Relaxed structures from a DFT study of interstitial C near the interface of SiO2 on 4H-SiC(1-100)

They can include metastable forms and reference structures, such as a clean host or a free molecule. Learned potentials proposed many of the starting structures, and made any amorphous part.

A periodic cell (C81H4O69Si112), relaxed in HSE06:
266
Lattice="12.3112 0 0 0 10.0772 0 -0.1149 0.7693 25.09" pbc="T T T"
Si 7.627 5.151 0.187
Si 4.531 5.26 0.172
C 7.77 7.055 0.202
C 1.494 7.164 0.243
C 4.613 7.173 0.157
H 3.042 10.005 0.177
Si 1.481 5.274 0.314
Si 10.749 5.126 0.351
C 10.746 7.018 0.371
C 6.078 4.556 1.049
Si 6.102 2.671 1.138
Si 3.03 2.764 1.114
C 9.155 4.521 1.128
Si 3.062 7.74 1.132
Si 6.172 7.75 1.057
Si 12.296 2.628 1.158
Si 9.189 2.676 1.227
C 12.299 4.515 1.169
C 3.038 4.657 1.179
Si 9.219 7.737 1.204
Si 12.284 7.74 1.187
C 3.048 9.607 1.201
C 6.173 9.634 1.165
C 9.197 9.633 1.187
C 12.238 9.618 1.199
Si 1.503 0.172 2.041
Si 4.598 0.18 2.022
C 1.532 2.064 2.021
C 4.554 2.079 1.995
Si 7.67 0.168 2.093
Si 10.727 0.166 2.1
C 7.638 2.064 2.064
C 10.746 2.061 2.072
Si 3.045 5.227 2.939
Si 6.113 5.194 2.867
Si 9.183 5.19 2.911
Si 12.277 5.179 2.938
C 3.057 7.114 2.919
C 6.153 7.093 2.853
C 12.287 7.079 2.943
C 9.211 7.086 2.952
Si 1.513 2.682 3.801
Si 4.573 2.681 3.786
Si 7.655 2.682 3.821
Si 10.743 2.683 3.831
C 1.504 4.571 3.817
C 4.588 4.574 3.791
C 7.648 4.57 3.79
C 10.726 4.571 3.817
Si 1.515 7.724 3.821
Si 4.607 7.727 3.78
Si 7.666 7.712 3.812
Si 10.749 7.711 3.837
C 1.501 9.611 3.817
C 4.599 9.614 3.802
C 7.673 9.6 3.846
C 10.738 9.6 3.854
Si 3.05 0.155 4.691
Si 6.128 0.159 4.703
Si 9.206 0.162 4.731
Si 12.283 0.164 4.717
C 3.042 2.05 4.678
C 6.118 2.052 4.673
C 9.201 2.06 4.711
C 12.283 2.061 4.699
Si 1.488 5.199 5.58
Si 4.585 5.2 5.561
Si 7.663 5.198 5.569
Si 10.73 5.206 5.598
C 1.508 7.092 5.602
C 4.599 7.095 5.569
C 7.669 7.088 5.589
C 10.745 7.096 5.61
Si 3.047 2.662 6.449
Si 6.118 2.661 6.443
C 3.028 4.564 6.431
C 6.124 4.559 6.434
Si 9.206 2.687 6.484
Si 12.276 2.688 6.47
C 9.195 4.577 6.489
C 12.265 4.578 6.491
Si 3.057 7.712 6.476
Si 6.135 7.715 6.471
Si 9.206 7.725 6.488
Si 12.28 7.724 6.497
C -0.03 9.612 6.49
C 3.039 9.589 6.467
C 6.143 9.59 6.471
C 9.214 9.614 6.499
C 4.59 1.971 7.262
C 1.496 2.062 7.339
C 7.662 2.065 7.344
Si 4.591 10.194 7.329
C 10.75 2.075 7.382
Si 1.508 10.242 7.366
Si 7.672 10.245 7.367
Si 10.752 10.254 7.386
Si 2.988 5.208 8.181
Si 6.133 5.22 8.178
Si 9.191 5.22 8.274
Si 12.256 5.215 8.276
C -0.038 7.106 8.284
C 3.063 7.092 8.276
C 6.142 7.097 8.257
C 9.209 7.111 8.268
C 4.541 4.435 8.841
Si 4.576 2.591 9.016
Si 1.488 2.681 9.108
Si 7.658 2.699 9.114
C 7.621 4.598 9.138
Si 1.51 7.738 9.148
C 1.498 9.614 9.143
C 4.602 9.589 9.125
C 7.687 9.623 9.138
Si 10.752 2.708 9.169
C 1.494 4.584 9.152
C 10.722 4.602 9.203
Si 4.625 7.699 9.175
Si 7.68 7.745 9.155
Si 10.732 7.747 9.176
C 10.76 9.635 9.165
C 3.033 2.006 9.873
C 6.126 2.063 9.944
C 9.198 2.082 10.001
Si 3.053 10.214 9.999
Si 6.144 10.268 9.989
Si 9.223 10.276 10.034
C -0.016 2.1 10.084
Si -0.02 10.273 10.073
C 4.608 4.273 10.229
Si 1.493 5.276 10.927
Si 7.658 5.273 10.909
C 1.528 7.159 10.934
C 7.687 7.17 10.948
Si 10.735 5.269 11.004
C 4.69 7.2 11.026
C 10.719 7.164 10.982
Si 3.118 2.769 11.538
Si 4.765 5.42 11.521
Si 6.053 2.769 11.702
Si 9.225 2.7 11.766
C 9.164 4.581 11.791
C 2.995 4.656 11.835
Si -0.029 7.786 11.804
Si 3.097 7.755 11.812
C 3.081 9.612 11.799
C 6.161 9.739 11.768
C 9.238 9.716 11.828
Si 0.008 2.772 11.893
C -0.035 4.672 11.922
Si 9.19 7.845 11.872
Si 6.212 7.895 11.863
C -0.005 9.65 11.877
C 6.338 4.626 12.102
C 1.649 2.106 12.593
C 4.529 2.146 12.59
C 7.622 2.159 12.624
Si 4.605 10.34 12.645
C 10.755 2.111 12.687
Si 1.581 10.283 12.675
Si 7.675 10.378 12.661
Si 10.777 10.321 12.776
O 8.876 4.898 13.194
O 3.228 6.964 13.267
O 12.213 7.119 13.3
Si 2.901 5.383 13.537
O 6.401 7.558 13.485
O 8.98 7.582 13.501
Si 0.033 5.527 13.623
H 10.68 2.508 13.708
Si 7.352 4.421 13.651
O 2.111 2.598 13.881
O 7.442 2.799 13.921
H 4.644 9.875 14.046
Si 3.743 2.835 14.101
O 1.737 9.783 14.212
O 7.65 9.767 14.178
O 1.49 5.298 14.282
Si 7.686 8.143 14.344
O 3.968 4.465 14.359
O 10.828 9.862 14.35
O 11.334 5.104 14.805
O 6.83 5.108 14.985
O 4.156 2.129 15.469
Si 1.771 9.052 15.649
O 2.801 7.793 15.733
O 7.684 7.859 15.936
O 0.25 8.562 15.934
Si 11.2 9.447 15.874
Si 11.284 4.696 16.368
Si 6.117 5.203 16.431
O 5.077 6.45 16.396
O 10.988 3.109 16.463
O 9.98 8.71 16.599
O 2.286 10.134 16.748
O 11.529 0.646 16.785
Si 4.003 7.571 16.809
Si 4.167 2.882 16.901
O 5.459 3.822 16.946
O 2.923 3.899 17.085
O 10.039 5.444 17.054
O 4.635 9.069 17.074
O 0.39 4.954 17.152
Si 8.539 8.386 17.248
Si 11.686 2.056 17.471
O 7.314 5.36 17.462
O 0.919 2.459 17.705
Si 3.597 10.185 17.708
Si 1.502 3.963 17.829
O 4.167 1.613 17.914
O 7.797 9.665 17.969
Si 8.775 5.57 18.057
O 3.287 7.136 18.199
O 8.731 7.188 18.356
O 11.032 2.142 18.937
O 8.916 4.39 19.178
O 3.208 9.623 19.178
O 1.795 4.359 19.365
Si 3.346 8.043 19.541
Si 8.019 10.225 19.509
O 9.587 9.813 19.649
O 7.888 1.807 19.786
O 4.816 7.795 20.15
Si 8.56 3.264 20.325
O 2.084 7.639 20.438
O 11.702 8.185 20.352
Si 11.278 2.175 20.537
O 7.009 9.332 20.47
Si 10.675 9.391 20.76
Si 1.203 4.357 20.866
O 0.193 3.105 21.009
O 11.534 0.661 21.061
O 9.903 2.801 21.106
O 0.401 5.76 21.052
Si 0.622 7.366 21.059
Si 6.11 8.082 21.067
O 6.934 6.69 21.239
O 7.772 4.189 21.436
O 2.433 4.152 21.936
O 9.688 8.969 21.959
Si 7.791 5.654 22.162
O 9.234 6.423 22.352
O 5.493 8.347 22.53
O 0.639 7.899 22.57
Si 9.38 7.881 23.076
O 2.941 8.963 23.132
Si 2.741 4.5 23.486
Si 4.478 8.92 23.622
O 7.307 5.469 23.71
Si 1.412 8.783 23.654
O 0.77 10.291 23.699
O 4.09 5.407 23.753
O 4.968 10.483 23.752
O 10.494 0.847 23.905
O 7.65 0.881 23.872
O 1.456 5.407 23.906
O 8.009 8.226 23.922
H 10.68 5.488 24.029
O 10.653 8.098 24.058
Si 11.981 1.018 24.574
Si 6.177 1.1 24.564
Si 9.072 1.187 24.613
O 2.858 3.251 24.557
O -0.097 2.635 24.771
O 5.966 2.707 24.75
O 9.085 2.807 24.819

A periodic cell (C81H4O69Si112), relaxed in HSE06:
266
Lattice="12.3112 0 0 0 10.0772 0 -0.1149 0.7693 25.09" pbc="T T T"
Si 7.607 5.154 0.192
Si 4.512 5.265 0.182
C 7.751 7.059 0.203
C 1.474 7.167 0.247
C 4.594 7.178 0.162
H 3.023 10.01 0.182
Si 1.461 5.277 0.321
Si 10.724 5.129 0.363
C 10.726 7.021 0.379
Si 6.08 2.675 1.146
Si 3.011 2.768 1.123
C 9.129 4.525 1.141
C 6.059 4.561 1.057
Si 3.042 7.744 1.137
Si 6.152 7.755 1.061
Si 12.275 2.631 1.163
Si 9.165 2.68 1.236
C 12.277 4.518 1.175
C 3.018 4.661 1.187
Si 9.197 7.74 1.209
Si 12.264 7.743 1.193
C 3.028 9.612 1.205
C 6.153 9.638 1.171
C 9.174 9.636 1.193
C 12.216 9.621 1.204
Si 1.483 0.176 2.045
Si 4.577 0.185 2.029
C 1.511 2.068 2.026
C 4.534 2.083 2.005
Si 7.648 0.172 2.1
Si 10.704 0.17 2.104
C 7.615 2.069 2.075
C 10.723 2.064 2.076
Si 3.024 5.231 2.949
Si 6.09 5.198 2.879
Si 9.152 5.194 2.925
Si 12.254 5.182 2.945
C 3.036 7.119 2.924
C 6.131 7.098 2.858
C 12.264 7.083 2.949
C 9.186 7.09 2.957
Si 1.491 2.686 3.806
Si 4.552 2.688 3.796
Si 7.63 2.688 3.832
Si 10.718 2.686 3.835
C 1.481 4.575 3.822
C 4.566 4.579 3.805
C 7.616 4.576 3.814
C 10.698 4.574 3.82
Si 1.494 7.728 3.825
Si 4.586 7.731 3.787
Si 7.643 7.715 3.82
Si 10.726 7.714 3.84
C 1.48 9.615 3.821
C 4.579 9.619 3.808
C 7.65 9.604 3.853
C 10.715 9.603 3.857
Si 3.029 0.162 4.695
Si 6.106 0.164 4.712
Si 9.183 0.166 4.736
Si 12.26 0.167 4.717
C 3.021 2.056 4.684
C 6.094 2.059 4.688
C 9.177 2.064 4.718
C 12.259 2.063 4.699
Si 1.465 5.204 5.585
Si 4.557 5.204 5.582
Si 7.62 5.203 5.602
Si 10.698 5.209 5.599
C 1.488 7.098 5.606
C 4.578 7.1 5.575
C 7.643 7.093 5.597
C 10.719 7.099 5.612
C 3.001 4.571 6.441
Si 3.022 2.673 6.454
Si 6.093 2.674 6.459
Si 9.18 2.691 6.491
Si 12.25 2.69 6.467
C 6.077 4.567 6.493
C 9.163 4.58 6.497
C 12.234 4.579 6.482
Si 3.038 7.718 6.48
Si 6.113 7.715 6.482
Si 9.182 7.729 6.492
Si 12.257 7.726 6.495
C 3.023 9.599 6.471
C 6.119 9.597 6.481
C 9.19 9.617 6.504
C 12.258 9.614 6.489
C 4.567 2.004 7.284
C 1.469 2.062 7.332
Si 4.571 10.213 7.34
C 7.638 2.071 7.357
C 10.726 2.076 7.382
Si 1.486 10.244 7.362
Si 7.65 10.252 7.373
Si 10.731 10.255 7.386
Si 2.961 5.194 8.205
Si 6.046 5.191 8.278
Si 9.158 5.223 8.277
Si 12.217 5.212 8.26
C 3.045 7.093 8.274
C 6.125 7.087 8.264
C 9.188 7.114 8.271
C 12.25 7.102 8.278
Si 4.54 2.625 9.037
C 4.425 4.472 9.033
Si 1.46 2.67 9.101
Si 7.636 2.705 9.13
C 1.438 4.573 9.127
Si 1.492 7.734 9.133
C 1.475 9.603 9.134
C 4.59 9.59 9.127
C 7.665 9.631 9.145
Si 10.729 2.705 9.166
C 7.603 4.6 9.17
C 10.691 4.6 9.196
Si 4.618 7.702 9.157
Si 7.661 7.748 9.155
Si 10.716 7.746 9.174
C 10.741 9.632 9.164
C 3.001 1.966 9.847
C 6.092 2.095 9.965
C 9.18 2.078 10.006
Si 3.033 10.195 9.983
Si 6.123 10.29 9.995
Si 9.208 10.275 10.036
C -0.039 2.09 10.075
Si -0.036 10.265 10.066
C 4.275 4.241 10.536
Si 1.45 5.269 10.874
Si 7.707 5.276 10.925
C 1.526 7.149 10.918
Si 10.739 5.263 10.99
C 4.725 7.196 11.011
C 7.699 7.173 10.953
C 10.721 7.159 10.981
Si 3.148 2.728 11.492
Si 4.961 5.459 11.528
C 3.029 4.623 11.626
Si 6.042 2.791 11.722
Si 9.231 2.692 11.769
C 9.199 4.574 11.81
Si 3.107 7.739 11.78
Si -0.023 7.78 11.796
C 3.084 9.591 11.783
C 6.165 9.749 11.77
C 9.239 9.716 11.832
Si 0.015 2.756 11.879
C -0.04 4.657 11.894
Si 9.201 7.847 11.875
Si 6.237 7.918 11.864
C -0.007 9.64 11.87
C 6.425 4.63 12.159
C 1.658 2.084 12.572
C 4.531 2.12 12.592
C 7.628 2.163 12.633
Si 4.602 10.322 12.643
C 10.764 2.104 12.686
Si 1.583 10.266 12.662
Si 7.68 10.384 12.668
Si 10.783 10.316 12.775
O 8.961 4.873 13.224
O 3.267 6.953 13.233
O 12.24 7.105 13.291
Si 2.994 5.358 13.402
O 6.408 7.567 13.485
O 8.984 7.576 13.503
Si 0.069 5.507 13.579
H 10.693 2.503 13.706
Si 7.437 4.417 13.692
O 2.114 2.575 13.861
O 7.475 2.793 13.941
H 4.631 9.842 14.039
Si 3.739 2.804 14.08
O 1.568 5.227 14.103
O 1.744 9.763 14.198
O 7.657 9.768 14.183
O 4.013 4.438 14.264
Si 7.696 8.146 14.349
O 10.838 9.855 14.349
O 11.425 5.098 14.808
O 6.897 5.116 15.013
O 4.148 2.133 15.465
Si 1.782 9.038 15.637
O 2.811 7.778 15.721
O 7.699 7.858 15.94
O 0.261 8.552 15.93
Si 11.218 9.447 15.872
Si 11.318 4.696 16.368
Si 6.144 5.202 16.441
O 5.09 6.438 16.387
O 11.02 3.111 16.464
O 9.992 8.725 16.603
O 2.302 10.127 16.729
O 11.563 0.647 16.775
Si 4.013 7.559 16.799
Si 4.183 2.881 16.896
O 5.482 3.813 16.924
O 10.049 5.436 17.028
O 2.948 3.908 17.09
O 4.646 9.058 17.062
O 0.416 4.959 17.166
Si 8.555 8.389 17.252
Si 11.714 2.054 17.47
O 7.319 5.366 17.496
O 0.946 2.461 17.71
Si 3.61 10.178 17.693
Si 1.527 3.965 17.839
O 4.183 1.605 17.901
O 7.802 9.659 17.975
Si 8.8 5.568 18.053
O 3.297 7.129 18.191
O 8.765 7.186 18.352
O 11.053 2.131 18.933
O 8.948 4.387 19.173
O 3.214 9.619 19.162
O 1.819 4.357 19.374
Si 3.348 8.041 19.533
Si 8.02 10.226 19.513
O 9.588 9.817 19.654
O 7.892 1.811 19.784
O 4.815 7.797 20.148
Si 8.572 3.267 20.321
O 11.699 8.184 20.35
O 2.081 7.643 20.428
Si 11.287 2.17 20.534
O 7.007 9.336 20.475
Si 10.676 9.39 20.764
Si 1.21 4.357 20.869
O 0.2 3.104 21.004
O 0.405 5.76 21.045
O 11.539 0.658 21.064
O 9.911 2.797 21.101
Si 0.622 7.367 21.054
Si 6.104 8.087 21.072
O 6.927 6.695 21.247
O 7.78 4.197 21.427
O 2.43 4.153 21.946
O 9.687 8.971 21.963
Si 7.787 5.657 22.165
O 9.227 6.428 22.356
O 5.477 8.354 22.531
O 0.633 7.899 22.566
Si 9.37 7.886 23.082
O 2.924 8.968 23.137
Si 2.728 4.502 23.498
Si 4.461 8.925 23.626
O 7.299 5.468 23.713
Si 1.394 8.784 23.658
O 0.746 10.29 23.702
O 4.076 5.412 23.762
O 4.95 10.487 23.757
O 7.629 0.885 23.877
O 10.472 0.852 23.911
O 1.44 5.408 23.913
O 7.997 8.229 23.924
H 10.65 5.485 24.042
O 10.642 8.101 24.066
Si 11.96 1.02 24.579
Si 6.157 1.105 24.571
Si 9.05 1.192 24.619
O 2.843 3.253 24.567
O 12.194 2.636 24.776
O 5.946 2.712 24.758
O 9.06 2.811 24.826

A periodic cell (C81H4O69Si112, charge -1, net moment 1 μB), relaxed in HSE06:
266
Lattice="12.3112 0 0 0 10.0772 0 -0.1149 0.7693 25.09" pbc="T T T"
Si 7.634 5.15 0.188
Si 4.538 5.257 0.171
C 7.776 7.054 0.202
C 1.501 7.164 0.241
C 4.619 7.171 0.157
H 3.048 10.004 0.177
Si 10.757 5.125 0.345
Si 1.487 5.273 0.314
C 10.753 7.016 0.367
C 6.085 4.554 1.043
Si 6.108 2.668 1.137
Si 3.036 2.761 1.113
C 9.165 4.519 1.118
Si 3.069 7.738 1.136
Si 6.178 7.748 1.061
Si 12.303 2.627 1.158
Si 9.197 2.674 1.226
C -0.006 4.513 1.164
C 3.043 4.655 1.173
Si 9.226 7.735 1.205
Si 12.29 7.738 1.188
C 3.055 9.605 1.2
C 6.18 9.631 1.164
C 9.204 9.63 1.185
C 12.244 9.616 1.198
Si 1.51 0.17 2.044
Si 4.603 0.178 2.026
C 1.538 2.062 2.018
C 4.56 2.076 1.991
Si 7.677 0.166 2.095
Si 10.734 0.164 2.102
C 7.646 2.061 2.059
C 10.753 2.059 2.069
Si 3.052 5.223 2.939
Si 6.122 5.19 2.866
Si 9.194 5.188 2.906
Si 12.284 5.177 2.938
C 3.063 7.111 2.917
C 6.16 7.09 2.851
C 9.219 7.084 2.947
C 12.293 7.077 2.94
Si 1.522 2.68 3.804
Si 4.58 2.679 3.788
Si 7.662 2.68 3.82
Si 10.75 2.681 3.833
C 1.508 4.569 3.809
C 4.595 4.571 3.781
C 7.663 4.567 3.773
C 10.735 4.569 3.813
Si 1.521 7.722 3.824
Si 4.613 7.724 3.786
Si 7.674 7.71 3.814
Si 10.757 7.708 3.839
C 1.508 9.609 3.815
C 4.605 9.611 3.8
C 7.68 9.597 3.843
C 10.745 9.598 3.852
Si -0.021 0.162 4.721
Si 3.056 0.154 4.697
Si 6.133 0.156 4.707
Si 9.212 0.159 4.734
C 3.049 2.048 4.676
C 6.125 2.048 4.667
C -0.021 2.059 4.698
C 9.209 2.057 4.707
Si 1.498 5.197 5.578
Si 4.595 5.195 5.559
Si 7.677 5.195 5.555
Si 10.741 5.203 5.603
C 1.513 7.09 5.598
C 4.605 7.092 5.566
C 7.677 7.086 5.583
C 10.752 7.093 5.607
Si 6.121 2.662 6.445
C 3.032 4.564 6.413
C 6.151 4.558 6.394
Si -0.026 2.687 6.475
Si 3.061 2.665 6.457
Si 9.212 2.684 6.485
C 9.205 4.574 6.483
C 12.276 4.576 6.492
Si -0.024 7.72 6.501
Si 3.061 7.707 6.483
Si 6.141 7.708 6.477
Si 9.211 7.72 6.49
C -0.024 9.61 6.489
C 3.044 9.585 6.466
C 6.148 9.585 6.469
C 9.22 9.61 6.497
C 4.597 1.97 7.268
C 1.504 2.061 7.339
C 7.669 2.06 7.336
Si 4.596 10.196 7.336
C 10.757 2.073 7.38
Si 1.516 10.242 7.371
Si 7.675 10.241 7.368
Si 10.758 10.251 7.388
Si 3.021 5.19 8.187
Si 6.143 5.191 8.155
Si -0.038 5.211 8.287
Si 9.197 5.212 8.278
C -0.034 7.103 8.283
C 3.061 7.086 8.272
C 6.147 7.084 8.251
C 9.213 7.103 8.264
C 4.584 4.449 8.772
Si 4.6 2.631 9.043
Si 1.502 2.683 9.115
Si 7.659 2.692 9.112
C 7.632 4.59 9.135
C 1.502 9.611 9.144
C 4.603 9.576 9.122
C 7.694 9.608 9.132
Si 10.758 2.705 9.172
C 1.51 4.582 9.166
C 10.732 4.598 9.204
Si 1.516 7.733 9.151
Si 4.623 7.681 9.179
Si 7.678 7.733 9.151
Si 10.733 7.742 9.175
C 10.764 9.631 9.163
C 3.039 2.008 9.875
C 6.147 2.029 9.935
C 9.204 2.076 9.995
Si 3.06 10.218 10
Si 6.148 10.252 9.984
Si 9.222 10.272 10.03
C -0.011 2.1 10.084
Si -0.016 10.273 10.072
C 4.684 4.235 10.196
Si 7.626 5.265 10.914
C 1.52 7.159 10.938
C 7.675 7.165 10.945
Si 1.502 5.273 10.954
Si 10.726 5.265 11.01
C 4.667 7.175 11.027
C 10.711 7.163 10.98
Si 3.121 2.809 11.531
Si 4.696 5.365 11.492
Si 6.029 2.809 11.659
Si 9.21 2.699 11.761
C 9.148 4.581 11.788
Si -0.035 7.786 11.802
Si 3.09 7.751 11.823
C 3.078 9.613 11.799
C 6.15 9.722 11.764
C 9.23 9.713 11.824
Si 0.006 2.775 11.896
C -0.046 4.675 11.937
C 2.949 4.676 11.937
Si 9.177 7.84 11.864
Si 6.188 7.872 11.86
C -0.01 9.65 11.876
C 6.317 4.648 12.131
C 1.647 2.113 12.593
C 4.524 2.163 12.584
C 7.6 2.162 12.609
Si 4.601 10.356 12.635
Si 7.657 10.381 12.648
C 10.746 2.111 12.682
Si 1.581 10.292 12.666
Si 10.768 10.322 12.766
O 8.875 4.883 13.199
O 3.187 6.99 13.297
O 12.194 7.125 13.303
O 6.39 7.552 13.489
O 8.972 7.581 13.498
Si 7.343 4.415 13.65
Si 2.862 5.405 13.593
Si 0.021 5.534 13.638
H 10.668 2.507 13.702
O 2.1 2.593 13.89
O 7.434 2.791 13.915
H 4.641 9.893 14.039
Si 3.731 2.857 14.092
O 1.726 9.788 14.21
O 7.643 9.769 14.17
Si 7.675 8.146 14.331
O 10.82 9.867 14.349
O 3.938 4.481 14.416
O 1.454 5.336 14.362
O 11.301 5.113 14.811
O 6.852 5.092 15.01
O 4.144 2.136 15.463
Si 1.763 9.058 15.641
O 2.79 7.799 15.747
O 7.677 7.865 15.93
O 0.243 8.57 15.939
Si 11.193 9.451 15.867
Si 11.261 4.7 16.367
Si 6.108 5.202 16.432
O 5.075 6.457 16.393
O 10.968 3.112 16.469
O 9.977 8.711 16.6
O 2.276 10.14 16.747
O 11.511 0.647 16.791
Si 4.001 7.576 16.806
Si 4.151 2.889 16.888
O 5.442 3.829 16.959
O 2.906 3.903 17.09
O 10.014 5.444 17.058
O 4.63 9.076 17.076
O 0.362 4.955 17.167
Si 8.532 8.39 17.237
Si 11.671 2.059 17.47
O 7.282 5.372 17.494
O 0.903 2.46 17.709
Si 3.589 10.194 17.701
Si 1.484 3.966 17.827
O 4.154 1.621 17.909
O 7.796 9.671 17.967
Si 8.754 5.578 18.06
O 3.294 7.137 18.203
O 8.721 7.198 18.356
O 11.021 2.148 18.94
O 8.909 4.397 19.183
O 3.204 9.63 19.175
O 1.782 4.361 19.365
Si 3.346 8.052 19.538
Si 8.018 10.227 19.504
O 9.586 9.819 19.65
O 7.885 1.81 19.786
O 4.814 7.806 20.154
Si 8.555 3.268 20.325
O 2.084 7.644 20.435
O 11.703 8.192 20.354
Si 11.271 2.18 20.538
O 7.01 9.335 20.47
Si 10.674 9.396 20.76
Si 1.199 4.361 20.867
O 0.184 3.112 21.014
O 11.531 0.667 21.061
O 9.896 2.805 21.109
O 0.4 5.767 21.055
Si 0.624 7.372 21.059
Si 6.111 8.086 21.067
O 6.934 6.692 21.235
O 7.765 4.191 21.438
O 2.431 4.153 21.933
O 9.687 8.971 21.957
Si 7.791 5.658 22.16
O 9.235 6.426 22.344
O 5.499 8.346 22.532
O 0.644 7.906 22.569
Si 9.382 7.882 23.076
O 2.948 8.964 23.131
Si 2.744 4.502 23.486
Si 4.484 8.919 23.627
O 4.095 5.408 23.747
O 7.31 5.473 23.707
Si 1.42 8.784 23.658
O 0.777 10.292 23.697
O 4.977 10.482 23.75
O 10.501 0.845 23.904
O 7.657 0.878 23.871
O 1.46 5.412 23.902
O 8.012 8.223 23.919
H 10.694 5.491 24.02
O 10.657 8.098 24.053
Si 11.988 1.017 24.577
Si 6.185 1.098 24.567
Si 9.079 1.184 24.615
O 2.861 3.252 24.552
O 5.974 2.705 24.747
O -0.092 2.634 24.768
O 9.093 2.804 24.815
